Relaxed structures from a DFT study of Ge on P's site at the P core of the 30° Shockley partial in InP (F-43m)

They can include metastable forms and reference structures, such as a clean host or a free molecule. Learned potentials proposed many of the starting structures, and made any amorphous part.

The defect in the dipole's cell (GeIn288P287, charge -1), relaxed in r2SCAN:
576
Lattice="22.3452 -20.4671 0.9988 21.172 20.4671 -0.9253 0 0 16.707" pbc="T T T"
P 13.006 9.792 -0.406
In 27.545 7.21 -0.255
P 27.502 9.76 -0.255
In 15.435 10.631 -0.275
In 29.897 10.629 -0.339
P 17.9 6.398 -0.228
P 25.138 6.368 -0.195
In 20.319 7.233 -0.192
P 20.287 9.787 -0.206
In 22.702 10.632 -0.202
P 15.467 13.193 -0.248
P 22.7 13.188 -0.161
In 17.892 14.042 -0.171
In 25.109 14.039 -0.196
In 25.216 3.815 -0.136
P 17.964 16.599 -0.076
P 25.127 16.595 -0.112
In 20.388 17.469 -0.054
In 22.938 0.412 0.023
In 15.869 0.462 0.033
P 13.546 -0.453 0.138
In 27.998 -2.979 0.235
In 13.56 -3.017 0.288
P 30.529 -7.227 0.392
P 32.975 -3.741 0.368
In 11.181 -6.607 0.484
In 32.949 -6.32 0.483
Ge 11.264 -4.091 0.506
P 8.727 -7.312 0.624
In 6.353 -3.006 0.739
In 35.416 -2.928 0.85
P 6.391 -0.438 0.871
In 4.063 0.469 0.995
P 42.963 -0.439 1.102
In 40.57 0.424 1.169
P 4.406 3.007 1.249
P 35.62 -0.397 1.281
In 6.857 3.841 1.31
P 6.92 6.399 1.423
In 35.927 3.881 1.52
P 9.961 -0.619 1.632
P 35.971 6.43 1.56
In 9.361 7.208 1.617
P 11.893 2.926 1.716
P 33.522 3.124 1.69
In 31.147 7.284 1.705
P 31.131 9.825 1.732
In 11.795 10.674 1.664
In 14.3 3.827 1.841
P 14.245 6.387 1.763
P 28.762 6.382 1.828
P 16.655 9.788 1.824
In 26.314 10.631 1.84
In 28.827 3.824 1.889
P 21.526 6.379 1.904
In 16.669 7.23 1.85
In 23.938 7.225 1.894
P 23.904 9.781 1.885
In 19.076 10.634 1.881
P 19.092 13.192 1.921
P 26.308 13.185 1.878
In 21.508 14.046 1.937
P 31.263 -0.454 1.978
P 19.186 2.979 1.952
P 26.427 2.968 1.957
In 21.598 3.823 1.968
P 21.564 16.603 2.031
In 23.978 17.469 2.002
P 24.176 -0.441 2.109
In 12.234 0.403 2.13
In 19.348 0.428 2.134
In 26.576 0.415 2.071
P 16.953 -0.426 2.182
P 19.53 -17.483 2.299
In 21.936 -16.618 2.252
P 22.006 -14.06 2.337
In 24.421 -13.209 2.343
In 21.991 -6.391 2.34
P 21.933 -3.836 2.264
In 17.12 -2.983 2.314
In 24.344 -2.992 2.27
In 33.509 0.658 2.333
In 17.198 -13.191 2.399
P 17.2 -10.638 2.426
P 24.444 -10.649 2.373
In 19.606 -9.791 2.376
In 26.864 -9.805 2.418
P 19.581 -7.236 2.358
P 26.856 -7.246 2.385
In 14.736 -6.391 2.446
P 14.742 -3.836 2.412
P 29.233 -3.838 2.356
In 31.653 -2.951 2.393
In 29.278 -6.395 2.46
In 9.957 -3.126 2.467
P 31.727 -10.682 2.561
In 12.385 -9.841 2.582
P 12.363 -7.31 2.622
P 34.163 -7.218 2.6
In 7.54 -6.421 2.71
In 36.598 -6.399 2.828
P 7.538 -3.871 2.797
In 7.838 0.439 2.792
P 36.658 -3.841 2.92
In 39.105 -3.01 3.018
P 2.975 -0.437 3.103
P 39.372 -0.461 3.238
In 0.588 0.435 3.163
In 36.981 0.371 3.351
P 8.129 2.942 3.384
P 37.1 2.954 3.573
In 10.591 3.726 3.741
P 10.584 6.313 3.728
In 34.779 7.254 3.671
In 32.381 3.983 3.807
P 32.346 6.51 3.797
In 13 7.214 3.833
P 13.006 9.788 3.772
In 29.931 10.667 3.829
In 27.559 7.241 3.917
P 27.528 9.796 3.919
In 15.431 10.637 3.902
P 15.455 13.2 3.93
P 15.525 2.968 3.966
P 30.036 2.966 3.965
In 17.95 3.815 4.024
In 25.219 3.825 4.037
P 17.887 6.374 3.95
P 25.154 6.381 3.979
In 20.307 7.222 3.986
P 20.287 9.78 3.971
In 22.701 10.634 3.976
P 22.714 13.194 4.015
In 17.881 14.041 4.011
In 25.127 14.053 3.978
In 30.123 0.387 4.107
P 22.817 2.972 4.063
P 17.942 16.598 4.114
P 25.177 16.615 4.07
In 20.363 17.464 4.127
P 27.732 -0.451 4.198
P 20.586 -0.436 4.208
In 15.654 0.418 4.229
In 22.977 0.421 4.189
P 23.13 -17.473 4.338
In 25.551 -16.61 4.344
In 18.317 -16.629 4.397
P 25.628 -14.052 4.436
In 20.795 -13.208 4.431
P 23.207 -7.242 4.436
P 18.34 -3.841 4.392
P 25.566 -3.845 4.379
In 20.733 -2.989 4.353
In 27.985 -2.993 4.42
P 13.217 -0.439 4.36
P 18.389 -14.066 4.474
In 28.053 -13.205 4.504
P 20.812 -10.648 4.463
P 28.09 -10.642 4.518
In 16.001 -9.796 4.528
In 23.225 -9.799 4.458
P 15.973 -7.246 4.515
In 18.374 -6.395 4.451
In 25.626 -6.401 4.463
P 32.99 -3.729 4.542
In 13.463 -2.998 4.458
P 13.612 -10.677 4.635
In 30.519 -9.795 4.63
P 30.533 -7.221 4.568
In 11.121 -6.344 4.66
In 32.953 -6.312 4.659
P 11.042 -3.755 4.706
P 8.736 -7.249 4.793
In 6.421 -2.994 4.913
In 35.456 -2.972 5.02
P 6.739 -0.432 4.991
In 4.299 0.429 5.137
In 33.595 0.651 5.132
P 42.882 -0.443 5.292
In 40.494 0.427 5.372
P 4.443 2.986 5.415
P 35.842 -0.475 5.484
In 6.882 3.821 5.467
P 6.931 6.385 5.588
In 35.955 3.887 5.681
P 35.983 6.432 5.747
In 9.364 7.207 5.786
In 11.794 10.674 5.839
P 11.838 2.884 5.923
P 33.566 3.1 5.864
P 14.229 6.358 5.944
In 31.142 7.302 5.902
P 31.129 9.843 5.912
In 14.27 3.79 6.029
In 28.816 3.834 6.03
P 28.759 6.393 6
In 16.656 7.214 6.025
P 16.648 9.776 5.997
In 26.314 10.625 6.016
P 19.19 2.974 6.125
P 26.419 2.972 6.131
In 21.601 3.821 6.143
P 21.528 6.376 6.078
In 23.94 7.223 6.067
P 23.904 9.778 6.06
In 19.071 10.625 6.056
P 19.093 13.184 6.093
P 26.301 13.179 6.06
In 21.508 14.044 6.108
P 31.471 -0.383 6.181
P 21.565 16.603 6.197
In 23.975 17.479 6.162
P 16.965 -0.439 6.278
P 24.151 -0.444 6.302
In 19.358 0.422 6.266
In 26.54 0.418 6.272
In 21.922 -16.615 6.431
P 19.513 -17.481 6.476
P 22 -14.057 6.514
In 24.414 -13.198 6.521
P 24.446 -10.64 6.549
P 19.583 -7.237 6.545
In 21.993 -6.394 6.523
P 14.707 -3.857 6.528
P 21.936 -3.839 6.455
P 29.261 -3.815 6.53
In 17.097 -2.993 6.453
In 24.344 -2.994 6.455
In 17.208 -13.189 6.576
P 17.205 -10.636 6.613
In 19.611 -9.792 6.559
In 26.868 -9.795 6.598
P 26.866 -7.234 6.562
In 14.756 -6.411 6.603
In 29.29 -6.377 6.636
In 31.683 -2.906 6.569
In 12.102 0.393 6.557
P 31.728 -10.684 6.736
In 12.378 -9.823 6.702
P 12.358 -7.277 6.694
P 34.16 -7.218 6.776
In 7.533 -6.444 6.903
In 9.934 -3.107 6.923
In 36.594 -6.403 7.018
P 7.525 -3.897 7.001
P 36.644 -3.847 7.128
In 39.083 -2.996 7.207
P 3.005 -0.425 7.19
In 7.681 0.443 7.227
In 0.611 0.436 7.279
P 39.313 -0.445 7.462
In 36.921 0.446 7.606
P 8.089 2.966 7.582
P 9.931 -0.63 7.743
P 37.103 2.999 7.763
In 34.764 7.28 7.841
In 10.561 3.74 7.942
P 10.574 6.322 7.907
P 13.004 9.789 7.947
In 32.367 3.905 7.954
P 32.354 6.458 7.962
In 12.995 7.214 8.009
In 29.912 10.649 8.014
P 15.553 2.972 8.14
P 30 3.002 8.129
P 17.894 6.386 8.125
In 27.552 7.223 8.098
P 20.285 9.782 8.147
P 27.515 9.778 8.098
In 15.433 10.629 8.078
P 15.464 13.19 8.105
In 30.179 0.455 8.211
P 22.812 2.968 8.243
In 17.965 3.833 8.196
In 25.218 3.82 8.218
P 25.144 6.375 8.158
In 20.313 7.226 8.161
In 22.7 10.63 8.152
P 22.699 13.186 8.193
In 17.889 14.04 8.183
In 25.108 14.038 8.157
P 25.123 16.593 8.241
P 27.786 -0.433 8.343
P 17.958 16.598 8.277
In 20.379 17.47 8.298
P 20.534 -0.433 8.392
In 15.854 0.435 8.386
In 22.938 0.414 8.376
P 23.137 -17.474 8.504
In 25.56 -16.613 8.502
In 20.701 -2.985 8.524
P 13.517 -0.484 8.493
In 18.331 -16.62 8.583
P 25.631 -14.055 8.602
In 20.801 -13.205 8.611
P 20.821 -10.647 8.641
In 23.232 -9.797 8.637
P 23.218 -7.24 8.613
In 18.361 -6.39 8.629
In 25.634 -6.393 8.638
P 18.295 -3.833 8.559
P 25.584 -3.837 8.554
In 13.55 -3.043 8.645
In 28.002 -2.977 8.589
P 18.395 -14.06 8.654
In 28.059 -13.219 8.67
P 28.09 -10.653 8.693
In 15.985 -9.793 8.705
P 15.954 -7.237 8.7
P 30.528 -7.227 8.745
P 32.975 -3.742 8.722
P 13.576 -10.632 8.8
In 30.517 -9.801 8.805
In 11.183 -6.571 8.838
In 32.948 -6.321 8.837
P 11.229 -4.056 8.849
P 8.738 -7.278 8.976
In 6.345 -3.008 9.094
In 35.416 -2.929 9.204
P 6.393 -0.442 9.226
In 4.062 0.469 9.349
P 42.961 -0.44 9.455
In 40.568 0.424 9.522
P 35.62 -0.399 9.635
P 4.407 3.006 9.602
In 6.861 3.833 9.663
P 6.921 6.391 9.776
In 35.929 3.878 9.871
P 35.975 6.426 9.907
P 9.974 -0.639 9.985
P 33.522 3.123 10.042
In 9.36 7.206 9.97
In 11.794 10.673 10.017
P 11.89 2.917 10.072
P 14.243 6.381 10.116
In 31.149 7.292 10.058
P 31.132 9.836 10.088
In 14.3 3.821 10.197
In 28.828 3.829 10.242
P 28.764 6.388 10.182
In 16.668 7.226 10.204
In 23.938 7.225 10.247
P 16.653 9.784 10.177
P 23.906 9.781 10.237
In 19.073 10.631 10.234
In 26.316 10.631 10.195
P 26.307 13.186 10.232
P 31.264 -0.455 10.331
P 19.183 2.975 10.305
P 26.429 2.971 10.31
In 21.595 3.822 10.321
P 21.525 6.377 10.257
P 19.09 13.189 10.274
In 21.506 14.044 10.29
In 26.577 0.417 10.424
P 21.555 16.602 10.381
In 23.965 17.469 10.351
P 16.943 -0.428 10.539
P 24.177 -0.44 10.461
In 12.244 0.402 10.503
In 19.342 0.424 10.487
In 21.936 -16.618 10.606
P 21.937 -3.837 10.612
In 24.346 -2.991 10.622
P 19.53 -17.483 10.654
P 22.006 -14.06 10.691
In 24.42 -13.209 10.697
P 24.445 -10.65 10.727
In 19.609 -9.793 10.729
P 19.585 -7.238 10.711
P 26.856 -7.245 10.74
In 21.994 -6.392 10.693
P 29.235 -3.838 10.711
In 17.099 -2.984 10.653
In 31.654 -2.951 10.747
In 33.509 0.658 10.685
In 17.201 -13.193 10.751
P 17.204 -10.64 10.78
In 26.864 -9.804 10.772
In 14.75 -6.403 10.803
In 29.278 -6.395 10.814
P 14.707 -3.846 10.764
In 9.97 -3.108 10.825
P 31.726 -10.684 10.915
In 12.379 -9.817 10.922
P 12.356 -7.27 10.967
P 34.162 -7.219 10.953
In 7.539 -6.429 11.078
P 7.557 -3.878 11.13
In 36.597 -6.4 11.182
In 7.825 0.427 11.159
P 36.656 -3.842 11.274
In 39.103 -3.01 11.373
P 2.972 -0.437 11.455
In 0.586 0.436 11.516
P 39.371 -0.461 11.592
In 36.98 0.371 11.704
P 8.136 2.931 11.735
P 37.099 2.954 11.926
In 34.779 7.254 12.012
In 10.595 3.724 12.102
P 10.584 6.311 12.081
P 32.346 6.51 12.148
P 13.005 9.788 12.125
In 32.381 3.984 12.159
In 13 7.213 12.186
In 29.93 10.668 12.191
P 15.525 2.968 12.322
P 30.036 2.966 12.316
P 17.888 6.374 12.304
P 25.154 6.382 12.332
In 20.307 7.222 12.34
In 27.559 7.241 12.272
P 20.286 9.78 12.323
P 27.528 9.796 12.274
In 15.431 10.637 12.255
In 22.701 10.634 12.329
P 15.454 13.2 12.283
In 25.126 14.053 12.336
P 22.817 2.972 12.416
In 17.951 3.815 12.379
In 25.219 3.825 12.39
P 22.714 13.193 12.367
In 17.88 14.041 12.365
P 25.172 16.615 12.407
P 27.732 -0.451 12.55
In 22.977 0.421 12.54
In 30.123 0.387 12.459
P 17.941 16.598 12.467
In 20.361 17.464 12.482
P 20.585 -0.436 12.559
In 15.653 0.419 12.594
P 23.13 -17.473 12.692
In 25.551 -16.611 12.697
P 18.335 -3.84 12.724
P 25.566 -3.845 12.731
In 20.729 -2.988 12.695
P 13.217 -0.437 12.731
In 18.317 -16.628 12.751
P 18.388 -14.066 12.828
P 25.628 -14.053 12.789
In 20.795 -13.207 12.785
P 20.811 -10.648 12.818
In 23.224 -9.799 12.812
P 23.207 -7.242 12.79
In 18.374 -6.395 12.802
In 25.626 -6.4 12.816
In 13.466 -2.996 12.84
In 27.985 -2.993 12.773
In 28.053 -13.206 12.855
P 28.09 -10.643 12.871
In 16.002 -9.796 12.879
P 15.974 -7.246 12.876
P 30.533 -7.222 12.922
P 32.99 -3.73 12.896
P 13.612 -10.678 12.963
In 30.519 -9.795 12.983
In 11.121 -6.346 13.037
In 32.953 -6.313 13.012
P 11.045 -3.757 13.025
P 8.735 -7.248 13.159
In 6.417 -2.995 13.255
In 35.456 -2.971 13.375
P 6.733 -0.433 13.351
In 4.294 0.429 13.49
In 33.595 0.651 13.485
P 42.881 -0.443 13.646
In 40.493 0.428 13.726
P 35.841 -0.474 13.838
P 4.443 2.986 13.768
In 6.883 3.822 13.818
P 6.932 6.386 13.937
In 35.954 3.89 14.032
P 35.979 6.436 14.094
In 9.365 7.207 14.139
P 33.565 3.101 14.217
In 11.795 10.675 14.192
P 11.842 2.889 14.278
P 14.23 6.363 14.297
In 31.14 7.296 14.254
P 16.65 9.779 14.35
P 31.129 9.834 14.268
In 14.271 3.796 14.385
In 28.815 3.83 14.383
P 21.528 6.378 14.431
P 28.756 6.387 14.354
In 16.657 7.218 14.379
In 23.94 7.223 14.42
P 23.903 9.778 14.413
In 19.072 10.627 14.409
In 26.312 10.626 14.371
P 19.095 13.186 14.445
P 26.301 13.178 14.414
P 31.47 -0.383 14.534
P 19.194 2.979 14.479
P 26.418 2.969 14.483
In 21.604 3.823 14.496
In 21.51 14.045 14.461
P 21.57 16.604 14.548
In 23.983 17.478 14.513
P 16.974 -0.433 14.635
In 19.363 0.427 14.62
In 26.538 0.416 14.625
P 24.149 -0.445 14.654
P 19.512 -17.48 14.83
In 21.921 -16.615 14.785
P 21.929 -3.838 14.802
In 17.115 -2.99 14.797
In 24.339 -2.995 14.805
P 21.999 -14.056 14.868
In 17.205 -13.187 14.929
In 24.413 -13.198 14.874
P 24.445 -10.64 14.903
In 19.607 -9.789 14.912
P 19.579 -7.234 14.898
P 26.866 -7.234 14.916
In 21.989 -6.393 14.875
P 14.739 -3.848 14.881
P 29.26 -3.815 14.883
In 31.682 -2.906 14.923
In 12.09 0.397 14.934
P 17.201 -10.634 14.967
In 12.385 -9.847 15.041
In 26.867 -9.795 14.951
P 12.367 -7.318 15.038
In 14.743 -6.402 14.962
In 29.29 -6.377 14.99
P 31.729 -10.684 15.089
P 34.16 -7.218 15.13
In 7.534 -6.434 15.273
P 7.501 -3.889 15.336
In 9.929 -3.129 15.29
In 36.595 -6.403 15.372
P 36.646 -3.846 15.482
P 3.004 -0.425 15.543
In 39.085 -2.995 15.562
In 0.611 0.436 15.632
In 7.684 0.459 15.586
P 39.312 -0.443 15.816
P 8.084 2.983 15.937
In 36.92 0.45 15.959
P 9.918 -0.613 16.092
P 37.101 3.004 16.116
In 34.764 7.277 16.195
In 10.56 3.743 16.295
In 32.366 3.902 16.308
P 10.575 6.326 16.26
P 32.353 6.453 16.316
In 12.996 7.218 16.363
P 15.566 2.996 16.493
P 29.999 2.999 16.482
In 17.975 3.847 16.549
In 30.178 0.453 16.564
P 22.811 2.966 16.597
P 20.536 -0.432 16.746
P 27.785 -0.435 16.697
P 23.137 -17.474 16.857
In 18.329 -16.618 16.937
In 25.56 -16.613 16.855
P 18.301 -3.829 16.913
P 25.579 -3.837 16.906
In 20.703 -2.986 16.878
P 18.392 -14.058 17.008
P 25.631 -14.055 16.954
In 20.798 -13.203 16.965
In 28.06 -13.218 17.022
P 28.091 -10.652 17.045
P 20.817 -10.645 16.994
In 23.229 -9.796 16.99
P 23.214 -7.239 16.966
In 18.354 -6.386 16.982
In 25.632 -6.393 16.992
In 15.978 -9.788 17.059
P 15.949 -7.234 17.055
P 13.575 -10.64 17.154
In 30.517 -9.8 17.158
